Relaxed surfaces of CrVZr2N4 (R-3m)

Miller indices refer to the conventional cell with roughly a = 3.1 Å, c = 29.7 Å. A slab's termination, or an adsorbate's site, needn't be the most stable one. Unless it was free, the lattice is the bulk crystal's, which may come from another functional.

A (01-18) slab (12 Cr, 48 N, 12 V and 24 Zr atoms), relaxed in r2SCAN:
96
Lattice="3.1779 0 0 0 24.3568 0 0 0 26.073" pbc="T T F"
N 0 0.688 7.493
N 0 3.777 7.509
N 0 6.762 7.519
Cr 1.589 11.319 7.478
N 0 12.866 7.493
N 0 15.955 7.509
N 0 18.94 7.519
Cr 1.589 23.497 7.478
Zr 1.589 2.26 7.557
Zr 1.589 8.341 7.608
N 0 9.884 7.577
Zr 1.589 14.438 7.557
Zr 1.589 20.519 7.608
N 0 22.063 7.577
V 1.589 5.239 7.724
V 1.589 17.417 7.724
Zr 0 0.547 9.707
N 1.589 2.145 9.672
V 0 3.638 9.733
N 1.589 5.13 9.735
Zr 0 6.708 9.733
Cr 0 9.746 9.74
Zr 0 12.725 9.707
N 1.589 14.324 9.672
V 0 15.816 9.733
N 1.589 17.308 9.735
Zr 0 18.887 9.733
Cr 0 21.925 9.74
N 1.589 8.313 9.76
N 1.589 11.174 9.781
N 1.589 20.492 9.76
N 1.589 23.352 9.781
V 1.589 2.048 11.924
N 0 3.514 11.88
Zr 1.589 5.078 11.906
Cr 1.589 8.112 11.942
N 0 9.563 11.913
V 1.589 14.226 11.924
N 0 15.692 11.88
Zr 1.589 17.256 11.906
Cr 1.589 20.29 11.942
N 0 21.742 11.913
N 0 0.526 11.96
N 0 6.689 12.021
Zr 1.589 11.168 11.982
N 0 12.704 11.96
N 0 18.868 12.021
Zr 1.589 23.346 11.982
V 0 0.388 14.149
N 1.589 1.91 14.113
Zr 0 3.446 14.091
Cr 0 6.502 14.131
N 1.589 7.924 14.052
V 0 12.566 14.149
N 1.589 14.088 14.113
Zr 0 15.624 14.091
Cr 0 18.68 14.131
N 1.589 20.103 14.052
N 1.589 5.05 14.16
Zr 0 9.536 14.167
N 1.589 11.1 14.193
N 1.589 17.229 14.16
Zr 0 21.714 14.167
N 1.589 23.278 14.193
N 0 3.44 16.292
Cr 1.589 4.867 16.333
N 0 6.3 16.313
Zr 1.589 7.906 16.34
N 0 9.484 16.338
V 1.589 10.976 16.34
N 0 15.618 16.292
Cr 1.589 17.046 16.333
N 0 18.479 16.313
Zr 1.589 20.084 16.34
N 0 21.662 16.337
V 1.589 23.154 16.34
N 0 0.29 16.401
Zr 1.589 1.889 16.366
N 0 12.469 16.401
Zr 1.589 14.067 16.366
V 0 9.375 18.349
V 0 21.553 18.349
Zr 0 0.175 18.516
N 1.589 4.729 18.496
Zr 0 6.273 18.465
Zr 0 12.354 18.516
N 1.589 16.908 18.496
Zr 0 18.451 18.465
N 1.589 1.747 18.58
Cr 0 3.295 18.595
N 1.589 7.852 18.554
N 1.589 10.837 18.564
N 1.589 13.926 18.58
Cr 0 15.473 18.595
N 1.589 20.03 18.554
N 1.589 23.015 18.564

A (01-18) slab (12 Cr, 48 N, 12 V and 24 Zr atoms), relaxed in r2SCAN:
96
Lattice="3.1779 0 0 0 24.3568 0 0 0 26.0671" pbc="T T F"
Cr 0 0.766 7.468
N 1.589 2.29 7.48
N 1.589 5.401 7.498
Cr 0 12.944 7.468
N 1.589 14.469 7.48
N 1.589 17.58 7.498
Zr 0 3.859 7.556
N 1.589 8.4 7.555
Zr 0 9.974 7.611
N 1.589 11.488 7.564
Zr 0 16.037 7.556
N 1.589 20.579 7.555
Zr 0 22.153 7.611
N 1.589 23.667 7.564
V 0 6.788 7.721
V 0 18.967 7.721
Zr 1.589 2.158 9.706
N 0 3.761 9.668
V 1.589 5.321 9.723
N 0 6.744 9.736
N 0 9.929 9.745
Zr 1.589 14.337 9.706
N 0 15.939 9.668
V 1.589 17.5 9.723
N 0 18.922 9.736
N 0 22.108 9.745
N 0 0.611 9.768
Zr 1.589 8.303 9.75
Cr 1.589 11.376 9.752
N 0 12.789 9.768
Zr 1.589 20.482 9.75
Cr 1.589 23.554 9.752
V 0 3.608 11.909
N 1.589 5.136 11.874
Zr 0 6.68 11.916
Cr 0 9.745 11.946
N 1.589 11.169 11.902
V 0 15.786 11.909
N 1.589 17.314 11.874
Zr 0 18.859 11.916
Cr 0 21.923 11.946
N 1.589 23.347 11.902
Zr 0 0.62 11.97
N 1.589 2.16 11.962
N 1.589 8.301 12.021
Zr 0 12.798 11.97
N 1.589 14.338 11.962
N 1.589 20.48 12.021
N 0 9.56 14.046
N 0 21.738 14.046
N 0 3.523 14.105
Zr 1.589 5.063 14.097
Cr 1.589 8.116 14.121
N 0 15.701 14.105
Zr 1.589 17.241 14.097
Cr 1.589 20.295 14.121
N 0 0.547 14.193
V 1.589 2.075 14.158
N 0 6.692 14.165
Zr 1.589 11.181 14.152
N 0 12.725 14.193
V 1.589 14.253 14.158
N 0 18.871 14.165
Zr 1.589 23.359 14.152
V 0 0.362 16.344
N 1.589 5.072 16.299
Cr 0 6.485 16.315
N 1.589 7.932 16.322
Zr 0 9.558 16.317
N 1.589 11.117 16.331
V 0 12.54 16.344
N 1.589 17.251 16.299
Cr 0 18.664 16.315
N 1.589 20.11 16.322
Zr 0 21.736 16.317
N 1.589 23.296 16.331
N 1.589 1.922 16.399
Zr 0 3.525 16.361
N 1.589 14.1 16.399
Zr 0 15.703 16.361
V 1.589 11.073 18.346
V 1.589 23.251 18.346
Zr 1.589 1.824 18.511
N 0 6.373 18.503
Zr 1.589 7.887 18.456
N 0 9.461 18.512
Zr 1.589 14.002 18.511
N 0 18.551 18.503
Zr 1.589 20.065 18.456
N 0 21.639 18.512
N 0 0.281 18.569
N 0 3.392 18.587
Cr 1.589 4.917 18.599
N 0 12.46 18.569
N 0 15.571 18.587
Cr 1.589 17.096 18.599

A (0 1 -1 11) slab (12 Cr, 48 N, 12 V and 24 Zr atoms), relaxed in r2SCAN:
96
Lattice="3.1779 0 0 0 27.9492 0 0 0 26.4423" pbc="T T F"
Cr 1.589 26.224 7.493
N 0 27.523 7.614
N 1.589 13.797 7.691
Zr 0 15.112 7.92
Zr 1.589 1.153 8.016
N 0 2.621 8.207
N 1.589 16.73 8.162
V 0 17.994 8.574
N 1.589 19.602 8.637
V 1.589 4.023 8.656
N 0 5.516 8.674
Zr 0 21.092 8.948
Zr 1.589 7.048 9.018
N 1.589 22.606 9.19
N 0 8.564 9.254
Cr 1.589 9.956 9.396
Cr 0 24.022 9.429
Zr 1.589 12.965 9.537
N 0 11.446 9.611
N 1.589 25.438 9.566
Zr 0 26.997 9.84
N 0 14.596 9.99
N 1.589 0.653 10.076
V 1.589 16.142 10.307
V 0 2.095 10.379
N 0 17.571 10.53
N 1.589 3.57 10.622
Zr 1.589 19.102 10.807
Zr 0 5.123 10.871
N 0 20.71 11.057
N 1.589 6.708 11.155
Cr 1.589 22.113 11.291
Cr 0 8.13 11.351
N 0 23.531 11.459
N 1.589 9.554 11.609
Zr 0 11.179 11.791
Zr 1.589 25.125 11.783
N 1.589 12.676 11.994
N 0 26.64 12.052
V 0 14.132 12.201
V 1.589 0.216 12.278
N 1.589 15.61 12.424
N 0 1.642 12.477
Zr 0 17.125 12.673
Zr 1.589 3.178 12.76
N 1.589 18.73 13.008
N 0 4.766 13.11
Cr 1.589 6.182 13.241
Cr 0 20.168 13.205
N 1.589 21.584 13.335
N 0 7.62 13.437
Zr 0 23.172 13.685
Zr 1.589 9.225 13.772
N 0 10.74 14.021
N 1.589 24.708 13.968
V 1.589 12.218 14.244
V 0 26.134 14.167
N 1.589 27.659 14.392
N 0 13.674 14.451
Zr 0 1.225 14.661
Zr 1.589 15.171 14.654
N 0 16.796 14.836
N 1.589 2.819 14.986
Cr 1.589 18.22 15.094
Cr 0 4.237 15.154
N 0 19.642 15.29
N 1.589 5.64 15.388
Zr 0 7.248 15.638
Zr 1.589 21.227 15.574
N 0 22.78 15.823
N 1.589 8.778 15.915
V 0 10.208 16.138
V 1.589 24.255 16.066
N 0 25.697 16.368
N 1.589 11.754 16.455
Zr 1.589 27.302 16.605
N 1.589 14.904 16.834
N 0 0.912 16.878
Zr 0 13.385 16.908
Cr 1.589 2.328 17.015
Cr 0 16.394 17.049
N 1.589 17.786 17.192
N 0 3.743 17.255
Zr 0 19.302 17.427
Zr 1.589 5.257 17.496
N 0 6.748 17.808
N 1.589 20.834 17.771
V 0 22.327 17.789
V 1.589 8.356 17.871
N 1.589 23.729 18.238
N 0 9.62 18.283
Zr 0 25.197 18.428
Zr 1.589 11.239 18.525
N 0 12.553 18.754
N 1.589 26.776 18.831
Cr 0 0.125 18.952

A (01-15) slab (12 Cr, 48 N, 12 V and 24 Zr atoms), relaxed in r2SCAN:
96
Lattice="3.1779 0 0 0 21.5584 0 0 0 29.8388" pbc="T T F"
N 1.589 10.297 7.806
Cr 0 11.55 7.846
N 0 21.048 7.984
Zr 1.589 19.805 8.13
Zr 0 8.776 8.162
N 1.589 7.275 8.444
N 0 18.102 8.474
V 1.589 16.752 8.941
N 1.589 4.44 9.017
V 0 5.846 8.964
N 0 15.266 9.019
Zr 1.589 13.866 9.245
Zr 0 2.975 9.364
N 1.589 1.448 9.686
N 0 12.161 9.669
Cr 0 0.035 9.907
Cr 1.589 10.732 9.949
N 0 9.328 10.252
N 1.589 20.145 10.287
Zr 1.589 7.735 10.631
Zr 0 18.578 10.591
N 0 6.211 10.935
N 1.589 17.044 10.939
V 1.589 4.835 11.21
V 0 15.575 11.216
N 0 3.328 11.465
N 1.589 14.133 11.454
Zr 1.589 1.799 11.837
Zr 0 12.627 11.785
N 0 0.25 12.093
N 1.589 11.004 12.058
Cr 0 9.627 12.446
Cr 1.589 20.419 12.459
N 1.589 8.232 12.813
N 0 19.03 12.821
Zr 0 6.639 13.071
Zr 1.589 17.433 13.072
N 1.589 5.11 13.358
N 0 15.901 13.377
V 0 3.625 13.689
V 1.589 14.477 13.709
N 1.589 2.213 14.026
N 0 12.983 13.983
Zr 0 0.694 14.306
Zr 1.589 11.474 14.291
N 0 9.886 14.539
N 1.589 20.659 14.568
Cr 1.589 8.481 14.915
Cr 0 19.275 14.924
N 0 7.097 15.27
N 1.589 17.87 15.299
Zr 1.589 5.503 15.533
Zr 0 16.282 15.547
N 0 3.985 15.812
N 1.589 14.773 15.855
V 1.589 2.572 16.149
V 0 13.278 16.13
N 0 1.088 16.481
N 1.589 11.855 16.461
Zr 0 10.323 16.767
Zr 1.589 21.117 16.767
N 1.589 8.725 17.018
N 0 19.524 17.025
Cr 0 7.337 17.38
Cr 1.589 18.129 17.393
N 1.589 5.948 17.745
N 0 16.752 17.78
Zr 0 4.398 18.002
Zr 1.589 15.129 18.053
N 1.589 2.87 18.373
N 0 13.623 18.385
V 0 1.363 18.628
V 1.589 12.181 18.622
N 0 10.711 18.899
N 1.589 21.545 18.903
Zr 1.589 9.178 19.247
Zr 0 20.021 19.207
N 0 7.611 19.551
N 1.589 18.428 19.587
Cr 1.589 6.163 19.931
Cr 0 17.024 19.889
N 0 4.75 20.153
N 1.589 15.594 20.169
Zr 1.589 3.223 20.474
Zr 0 13.89 20.594
N 0 1.758 20.822
N 1.589 12.49 20.819
V 1.589 0.352 20.874
V 0 11.004 20.897
N 1.589 9.654 21.364
N 0 20.48 21.395
Zr 0 7.951 21.709
Zr 1.589 18.979 21.676
N 1.589 6.708 21.854
Cr 1.589 16.205 21.992
N 0 17.458 22.032
